Relaxed structures from a DFT study of the aqueous cleavage of the Si-O bond of Si-OH at a corner of the cube Si8O12, whose other corners bear H (a cluster model of SiO2) by HF; 3 further explicit waters

They can include metastable forms and fragments. Learned potentials proposed many of the starting structures.

The reactants' complex (1 F, 15 H, 16 O and 8 Si atoms, singlet), relaxed in B3LYP-D4 in a continuum of water:
40
pbc="F F F"
O -0.588 2.62 3.13
Si 0.547 3.43 2.284
O 0.069 3.545 0.729
Si -0.343 2.849 -0.687
O -1.662 1.916 -0.462
Si -2.382 0.7 0.355
O -2.369 1.044 1.95
Si -1.496 1.277 3.308
O -0.513 -0.003 3.54
Si 0.726 -0.949 3.063
O 2.038 -0.016 2.804
Si 2.771 1.226 2.042
O 1.95 2.601 2.352
O 2.756 0.952 0.434
Si 1.889 0.652 -0.916
O 0.889 1.91 -1.199
O 0.997 -0.689 -0.681
Si -0.151 -1.513 0.12
O -0.416 -2.942 -0.583
O -1.542 -0.671 0.104
O 0.319 -1.694 1.669
F 0.955 -1.518 -4.06
O -1.2 -0.578 -3.549
O 1.236 -3.711 -2.457
O -2.577 -2.547 -2.354
H 0.73 4.764 2.848
H -0.629 3.878 -1.682
H -3.758 0.539 -0.106
H -2.39 1.431 4.451
H 1.019 -1.945 4.089
H 4.148 1.355 2.51
H 2.789 0.47 -2.05
H 0.251 -3.278 -1.262
H -2.694 -3.3 -2.954
H 0.043 -1.101 -3.824
H -1.752 -1.283 -3.104
H 1.225 -2.942 -3.069
H -1.133 0.155 -2.918
H -1.907 -2.842 -1.7
H 2.157 -3.79 -2.164

The products' complex (1 F, 15 H, 16 O and 8 Si atoms, singlet), relaxed in B3LYP-D4 in a continuum of water:
40
pbc="F F F"
O -3.695 0.349 -1.36
Si -3.741 0.778 0.214
O -2.876 -0.296 1.084
Si -1.479 -1.11 1.307
O -1.084 -1.845 -0.095
Si -0.602 -1.753 -1.645
O -1.767 -1.05 -2.537
Si -2.857 0.149 -2.743
O -2.054 1.529 -3.083
Si -0.885 2.584 -2.667
O -1.292 3.326 -1.277
Si -1.758 3.215 0.284
O -3.073 2.257 0.379
O -0.547 2.546 1.148
Si 0.508 1.33 1.394
O -0.309 -0.044 1.699
O 1.375 1.115 0.015
Si 1.339 0.684 -1.54
O 3.056 -2.374 -0.208
O 0.745 -0.811 -1.71
O 0.502 1.744 -2.417
F 2.838 0.669 -2.075
O 4.022 -0.279 1.283
O 2.5 -1.099 3.423
O 1.402 -3.078 1.862
H -5.124 0.802 0.682
H -1.648 -2.094 2.369
H -0.286 -3.078 -2.166
H -3.763 -0.183 -3.838
H -0.682 3.563 -3.729
H -2.067 4.544 0.804
H 1.408 1.657 2.491
H 2.517 -2.123 -0.973
H 3.098 -1.413 4.118
H 3.692 0.554 0.913
H 3.702 -0.977 0.659
H 3.092 -0.738 2.717
H 2.408 -2.684 0.474
H 1.626 -3.945 2.232
H 1.761 -2.421 2.51

An intermediate (1 F, 15 H, 16 O and 8 Si atoms, singlet), relaxed in B3LYP-D4 in a continuum of water:
40
pbc="F F F"
O -1.532 2.899 -1.966
Si -2.503 1.68 -2.443
O -3.182 0.966 -1.145
Si -2.972 0.162 0.259
O -2.141 1.097 1.311
Si -0.745 1.901 1.601
O -0.456 3.051 0.473
Si -0.222 3.368 -1.113
O 1.118 2.647 -1.71
Si 1.873 1.231 -2.034
O 1 0.299 -3.058
Si -0.413 -0.481 -3.315
O -1.645 0.589 -3.296
O -0.69 -1.659 -2.218
Si -0.922 -2.024 -0.64
O -2.241 -1.271 -0.026
O 0.406 -1.631 0.238
Si 1.066 -0.131 0.455
O 2.365 -0.743 1.528
O 0.508 0.845 1.664
O 2.171 0.416 -0.642
F -0.239 0.534 -0.606
O 1.473 -1.534 3.791
O 3.983 -2.477 0.47
O -1.246 -1.675 3.595
H -3.561 2.222 -3.294
H -4.285 -0.113 0.843
H -0.862 2.558 2.902
H -0.059 4.813 -1.264
H 3.152 1.533 -2.674
H -0.352 -1.101 -4.638
H -1.135 -3.467 -0.534
H 2.046 -1.093 2.441
H 4.686 -2.051 -0.047
H 0.486 -1.6 3.726
H 1.777 -2.422 4.038
H 3.509 -3.035 -0.168
H 3.004 -1.417 1.121
H -1.677 -0.806 3.61
H -1.541 -2.077 2.763

A reactant or product on its own (8 H, 13 O and 8 Si atoms, singlet), relaxed in B3LYP-D4 in a continuum of water:
29
pbc="F F F"
O -2.585 -3.057 -1.117
Si -1.547 -1.897 -0.668
O -1.271 -1.941 0.934
Si -0.601 -1.269 2.26
O 1.021 -1.266 2.093
Si 2.337 -0.847 1.224
O 2.424 0.78 1.14
Si 1.728 2.2 0.742
O 0.303 2.332 1.523
Si -1.209 1.779 1.781
O -1.126 0.269 2.392
O -2.009 1.737 0.36
Si -2.156 1.14 -1.15
O -0.839 1.555 -2.018
Si 0.783 1.553 -2.188
O 1.457 2.229 -0.866
O 1.303 0.013 -2.32
Si 1.389 -1.495 -1.704
O 2.191 -1.449 -0.285
O -0.125 -2.044 -1.441
O -2.243 -0.487 -1.066
H -2.368 -3.989 -0.963
H -0.978 -2.028 3.448
H 3.54 -1.378 1.857
H 2.606 3.305 1.117
H -1.906 2.657 2.717
H -3.359 1.67 -1.784
H 1.159 2.307 -3.38
H 2.081 -2.377 -2.639

A reactant or product on its own (1 F, 7 H, 12 O and 8 Si atoms, singlet), relaxed in B3LYP-D4 in a continuum of water:
28
pbc="F F F"
F 2.967 1.187 -2.805
Si 1.857 0.744 -1.755
O 2.421 1.048 -0.274
Si 2.157 0.998 1.343
O 1.902 -0.551 1.775
Si 1.023 -1.92 1.645
O -0.522 -1.598 2.054
Si -1.9 -0.762 1.796
O -1.592 0.832 1.956
Si -0.767 2.156 1.484
O 0.831 1.881 1.676
O -1.067 2.435 -0.096
Si -1.033 1.926 -1.643
O -1.895 0.55 -1.776
Si -2.157 -0.998 -1.33
O -2.419 -1.051 0.277
O -0.831 -1.882 -1.683
Si 0.759 -2.168 -1.483
O 1.067 -2.43 0.095
O 1.586 -0.833 -1.956
O 0.522 1.602 -2.049
H 3.316 1.538 2.045
H 1.571 -2.949 2.523
H -2.918 -1.173 2.758
H -1.174 3.31 2.28
H -1.569 2.953 -2.529
H -3.313 -1.531 -2.044
H 1.178 -3.313 -2.282
